Relaxed crystal structures

InGaAl2O6 (C2/c), relaxed in HSE06:
{"group": "C2/c", "cell": {"a": 8.804, "b": 10.15, "c": 5.743, "beta": 115.27}, "sites": [["In", "4e", 0, 0.1039, 0.25], ["Ga", "4e", 0, 0.8031, 0.25], ["Al", "8f", 0.1327, 0.4234, 0.1804], ["O", "8f", 0.107, 0.2522, 0.0833], ["O", "8f", 0.116, 0.4441, 0.4726], ["O", "8f", 0.1303, 0.0729, 0.67]]}

NaGaGe2O6 (C2/c), relaxed in HSE06:
{"group": "C2/c", "cell": {"a": 9.979, "b": 8.851, "c": 5.503, "beta": 108.25}, "sites": [["Na", "4e", 0, 0.2021, 0.25], ["Ga", "4e", 0, 0.5933, 0.25], ["Ge", "8f", 0.2118, 0.0953, 0.7748], ["O", "8f", 0.1036, 0.4202, 0.1269], ["O", "8f", 0.1388, 0.0022, 0.9835], ["O", "8f", 0.1435, 0.2744, 0.7062]]}

Mg2GaSbO6 (R3), relaxed in HSE06:
{"group": "R3", "cell": {"a": 5.118, "c": 13.661}, "sites": [["Mg", "3a", 0, 0, 0], ["Mg", "3a", 0, 0, 0.4967], ["Ga", "3a", 0, 0, 0.2115], ["Sb", "3a", 0, 0, 0.7054], ["O", "9b", 0.0437, 0.6867, 0.2754], ["O", "9b", 0.043, 0.353, 0.7745]]}

Mg2GaSbO6 (R3), relaxed in HSE06:
{"group": "R3", "cell": {"a": 5.107, "c": 13.952}, "sites": [["Mg", "3a", 0, 0, 0.358], ["Mg", "3a", 0, 0, 0.6431], ["Ga", "3a", 0, 0, 0.1502], ["Sb", "3a", 0, 0, 0.8495], ["O", "9b", 0.3125, 0.0169, 0.2493], ["O", "9b", 0.6918, 0.9862, 0.7565]]}

ScGa(BO3)2 (R-3), relaxed in HSE06:
{"group": "R-3", "cell": {"a": 4.654, "c": 14.841}, "sites": [["Sc", "3a", 0, 0, 0], ["Ga", "3b", 0, 0, 0.5], ["B", "6c", 0, 0, 0.2442], ["O", "18f", 0.0125, 0.3011, 0.2462]]}

Sr2GaSbO6 (R-3), relaxed in HSE06:
{"group": "R-3", "cell": {"a": 5.575, "c": 13.557}, "sites": [["Sr", "6c", 0, 0, 0.2498], ["Ga", "3a", 0, 0, 0], ["Sb", "3b", 0, 0, 0.5], ["O", "18f", 0.5398, 0.9984, 0.2498]]}
